Relaxed structures: Sc2AuGa3

In Sc2AuGa3, every Ga atom was replaced by Al, Si, Ge or In. Each began in the structure of Sc2AuGa3, and the atoms and the lattice relaxed within its symmetry.

Sc2AuGa3 (P3m1), relaxed in PBEsol (VASP):
{"group": "P3m1", "cell": {"a": 4.312, "c": 6.652}, "sites": [["Au", "1b", "1/3", "2/3", 0.1966], ["Ga", "1b", "1/3", "2/3", 0.7861], ["Ga", "1c", "2/3", "1/3", 0.2763], ["Ga", "1c", "2/3", "1/3", 0.691], ["Sc", "1a", 0, 0, 0.0016], ["Sc", "1a", 0, 0, 0.4839]]}

Sc2AuGa3 (P3m1), relaxed in OFR2 (VASP):
{"group": "P3m1", "cell": {"a": 4.299, "c": 6.695}, "sites": [["Au", "1b", "1/3", "2/3", 0.1939], ["Ga", "1b", "1/3", "2/3", 0.7874], ["Ga", "1c", "2/3", "1/3", 0.2796], ["Ga", "1c", "2/3", "1/3", 0.6889], ["Sc", "1a", 0, 0, 0.0023], ["Sc", "1a", 0, 0, 0.4834]]}

Sc2AuAl3 (P3m1), relaxed in r2SCAN (GPAW):
{"group": "P3m1", "cell": {"a": 4.434, "c": 6.57}, "sites": [["Al", "1b", "1/3", "2/3", 0.7775], ["Al", "1c", "2/3", "1/3", 0.267], ["Al", "1c", "2/3", "1/3", 0.7043], ["Au", "1b", "1/3", "2/3", 0.1997], ["Sc", "1a", 0, 0, 0.4889], ["Sc", "1a", 0, 0, 0.9981]]}

Sc2AuSi3 (P-6m2), relaxed in r2SCAN (GPAW) (doubtful: it relaxed to a cell whose proportions differ from the given one's by over 8%):
{"group": "P-6m2", "cell": {"a": 4.065, "c": 7.417}, "sites": [["Au", "1a", 0, 0, 0], ["Sc", "2i", "2/3", "1/3", 0.2601], ["Si", "1b", 0, 0, 0.5], ["Si", "1c", "1/3", "2/3", 0], ["Si", "1d", "1/3", "2/3", 0.5]]}

Sc2AuGe3 (P3m1), unstable to distortion according to a learned potential, relaxed in r2SCAN (GPAW):
{"group": "P3m1", "cell": {"a": 4.465, "c": 6.381}, "sites": [["Au", "1b", "1/3", "2/3", 0.1904], ["Ge", "1b", "1/3", "2/3", 0.7503], ["Ge", "1c", "2/3", "1/3", 0.2832], ["Ge", "1c", "2/3", "1/3", 0.7337], ["Sc", "1a", 0, 0, 0.4958], ["Sc", "1a", 0, 0, 0.9823]]}

Sc2AuIn3 (P3m1), relaxed in r2SCAN (GPAW):
{"group": "P3m1", "cell": {"a": 4.633, "c": 7.211}, "sites": [["Au", "1b", "1/3", "2/3", 0.185], ["In", "1b", "1/3", "2/3", 0.7976], ["In", "1c", "2/3", "1/3", 0.2709], ["In", "1c", "2/3", "1/3", 0.6823], ["Sc", "1a", 0, 0, 0.0209], ["Sc", "1a", 0, 0, 0.4788]]}

Sc2AuIn3 (P3m1), relaxed in OFR2 (VASP):
{"group": "P3m1", "cell": {"a": 4.608, "c": 7.139}, "sites": [["Au", "1b", "1/3", "2/3", 0.1857], ["In", "1b", "1/3", "2/3", 0.7974], ["In", "1c", "2/3", "1/3", 0.2697], ["In", "1c", "2/3", "1/3", 0.6829], ["Sc", "1a", 0, 0, 0.0208], ["Sc", "1a", 0, 0, 0.479]]}

Sc2AuAl3 (P3m1), held on the lattice of Sc2AuGa3, relaxed in PBEsol (VASP):
{"group": "P3m1", "cell": {"a": 4.312, "c": 6.652}, "sites": [["Al", "1b", "1/3", "2/3", 0.7815], ["Al", "1c", "2/3", "1/3", 0.2672], ["Al", "1c", "2/3", "1/3", 0.7019], ["Au", "1b", "1/3", "2/3", 0.1976], ["Sc", "1a", 0, 0, 0.4875], ["Sc", "1a", 0, 0, 0.9997]]}

Sc2AuAl3 (P3m1), held on the lattice of Sc2AuGa3, relaxed in r2SCAN (GPAW):
{"group": "P3m1", "cell": {"a": 4.334, "c": 6.78}, "sites": [["Al", "1b", "1/3", "2/3", 0.7838], ["Al", "1c", "2/3", "1/3", 0.2716], ["Al", "1c", "2/3", "1/3", 0.6983], ["Au", "1b", "1/3", "2/3", 0.1937], ["Sc", "1a", 0, 0, 0.0011], ["Sc", "1a", 0, 0, 0.487]]}
